Relaxed structures: Ge/Si0.75Ge0.25 on Ge0.96875Sn0.03125(001)

Each layer is strained to the substrate's lattice, and an alloy is one quasirandom cell.

A superlattice of the two layers (Ge59Si37), relaxed in r2SCAN:
96
Lattice="8.0299 0 0 0 8.0299 0 0 0 32.8986" pbc="T T T"
Ge 4.002 0.002 0.671
Ge 0.006 4.039 0.69
Ge 4.01 4.011 0.661
Ge 0.014 8.004 0.7
Ge 2.014 0 2.112
Ge 2.014 4.014 2.098
Ge 6.016 4.02 2.086
Ge 6.016 8.024 2.086
Ge 2.009 2.01 3.513
Ge 6.022 2.007 3.495
Ge 2.015 6.019 3.513
Ge 6.015 6.022 3.505
Ge 4.019 2.008 4.917
Ge 8.026 2.008 4.915
Ge 4.017 6.021 4.926
Ge 8.029 6.021 4.913
Ge 4.016 0.002 6.331
Ge 8.029 -0.001 6.326
Ge 4.017 4.013 6.332
Ge 8.028 4.015 6.328
Ge 2.007 0.001 7.74
Ge 6.023 0 7.742
Ge 2.007 4.014 7.74
Ge 6.023 4.014 7.742
Ge 2.007 2.007 9.154
Ge 6.023 2.008 9.153
Ge 2.007 6.022 9.153
Ge 6.022 6.022 9.152
Ge 4.016 2.008 10.566
Ge 8.029 2.008 10.564
Ge 4.016 6.021 10.564
Ge 8.028 6.022 10.563
Ge 8.026 0 11.972
Ge 4.016 4.016 11.98
Ge 8.029 4.015 11.976
Ge 4.018 8.029 11.975
Ge 6.024 0.001 13.393
Ge 2.005 4.017 13.388
Ge 6.024 4.015 13.393
Ge 2.005 8.028 13.375
Ge 2.005 2 14.784
Ge 6.023 2.008 14.807
Ge 2.003 6.03 14.793
Ge 6.026 6.023 14.804
Ge 0.011 2.002 16.215
Ge 4.003 2.004 16.209
Ge 0.005 6.029 16.224
Ge 4.009 6.027 16.205
Si 3.983 4.018 17.548
Si 0.003 0.005 17.592
Si 0.031 4.012 17.561
Si 4.01 8.028 17.569
Si 6.01 0.02 18.879
Si 2.012 4.019 18.893
Ge 6.016 3.995 18.866
Si 2.018 8.027 18.893
Si 2.039 2.006 20.194
Si 5.989 1.987 20.212
Si 2.013 6.025 20.22
Ge 6.016 6.045 20.249
Ge 0.001 1.998 21.517
Si 4.011 2.025 21.543
Si 0.033 6.031 21.553
Si 3.981 6.005 21.576
Ge 4.011 0.008 22.913
Ge 0.027 4.033 22.901
Si 3.989 4.008 22.882
Ge 0.004 8.011 22.934
Si 2.037 3.989 24.244
Si 2.012 0.026 24.27
Ge 5.992 4.019 24.263
Si 6.018 8.027 24.288
Si 2.013 2.008 25.579
Si 6.019 1.987 25.606
Ge 2.017 6.023 25.587
Si 6.015 6.045 25.616
Si 0.011 2.006 26.9
Si 4.005 2 26.908
Si 4.034 6.03 26.938
Si 8.012 6.025 26.929
Si 0.005 0.009 28.234
Si 4.011 0.005 28.24
Si 0.024 4.008 28.215
Si 3.992 4.012 28.211
Si 6.021 0.028 29.538
Si 2.011 4.017 29.548
Ge 6.019 3.986 29.541
Si 2.01 8.028 29.557
Si 2.033 2.008 30.857
Si 5.998 1.98 30.888
Si 2.008 6.022 30.879
Ge 6.024 6.051 30.904
Ge 0.007 2.002 32.201
Si 4.008 2.002 32.197
Si 0.032 6.026 32.223
Si 3.984 6.027 32.218
